Relaxed surfaces of Sr3Ga2O6 (I4/mmm)

Miller indices refer to the conventional cell with roughly a = 3.9 Å, c = 20.1 Å. A slab's termination, or an adsorbate's site, needn't be the most stable one. Unless it was free, the lattice is the bulk crystal's, which may come from another functional.

A (100) slab (12 Ga, 36 O and 18 Sr atoms), relaxed in r2SCAN+rVV10:
66
Lattice="3.8392 0 0 0 20.0851 0 0 0 24.9979" pbc="T T F"
O 0 1.921 7.492
O 0 18.164 7.492
Ga 1.92 2.369 7.728
Ga 1.92 17.716 7.728
O 0 8.303 7.755
Sr 1.92 10.043 7.764
O 0 11.782 7.755
Sr 1.92 6.505 7.944
Sr 1.92 13.58 7.944
O 1.92 4.166 8
O 1.92 15.919 8
Sr 0 0 9.28
O 1.92 1.673 9.503
O 1.92 18.412 9.503
Sr 0 3.754 9.624
Sr 0 16.331 9.624
O 0 6.198 9.725
Ga 0 8.072 9.707
O 1.92 8.457 9.694
O 1.92 11.628 9.694
Ga 0 12.013 9.707
O 0 13.887 9.725
O 0 1.694 11.404
Ga 1.92 2.067 11.422
Ga 1.92 18.018 11.422
O 0 18.391 11.404
O 1.92 3.944 11.525
O 1.92 16.142 11.525
Sr 1.92 6.429 11.631
O 0 8.379 11.643
O 0 11.706 11.643
Sr 1.92 13.656 11.631
Sr 1.92 10.043 11.707
Sr 0 0 13.291
O 1.92 1.663 13.355
Sr 0 3.614 13.366
Sr 0 16.471 13.366
O 1.92 18.422 13.355
O 0 6.099 13.473
O 0 13.986 13.473
Ga 0 7.975 13.576
O 1.92 8.348 13.594
O 1.92 11.737 13.594
Ga 0 12.11 13.576
O 0 1.586 15.304
Ga 1.92 1.971 15.29
O 1.92 3.844 15.273
O 1.92 16.241 15.273
Ga 1.92 18.115 15.29
O 0 18.499 15.304
Sr 1.92 6.288 15.373
Sr 1.92 13.797 15.373
O 0 8.369 15.495
O 0 11.716 15.495
Sr 1.92 10.043 15.717
O 0 5.876 16.998
O 0 14.209 16.998
Sr 0 3.538 17.054
Sr 0 16.547 17.054
Sr 0 0 17.234
O 1.92 1.739 17.243
O 1.92 18.346 17.243
Ga 0 7.673 17.27
Ga 0 12.412 17.27
O 1.92 8.121 17.506
O 1.92 11.964 17.506

A (001) slab (6 Ga, 18 O and 9 Sr atoms), relaxed in r2SCAN+rVV10 with the first 11 atoms held:
33
Lattice="3.8392 0 0 0 3.8392 0 0 0 43.3749" pbc="T T F"
O 1.92 1.92 17.743
Sr 0 0 18.039
Ga 1.92 1.92 19.607
O 1.92 0 19.993
O 0 1.92 19.993
Sr 0 0 21.687
O 1.92 0 23.382
O 0 1.92 23.382
Ga 1.92 1.92 23.767
Sr 0 0 25.336
O 1.92 1.92 25.632
O 0 0 7.697
Sr 1.92 1.92 8.007
Ga 0 0 9.549
O 1.92 0 9.947
O 0 1.92 9.947
Sr 1.92 1.92 11.645
O 1.92 0 13.339
O 0 1.92 13.339
Ga 0 0 13.725
Sr 1.92 1.92 15.293
O 0 0 15.59
O 0 0 27.785
Sr 1.92 1.92 28.082
Ga 0 0 29.65
O 1.92 0 30.036
O 0 1.92 30.036
Sr 1.92 1.92 31.73
O 1.92 0 33.428
O 0 1.92 33.428
Ga 0 0 33.826
Sr 1.92 1.92 35.368
O 0 0 35.678
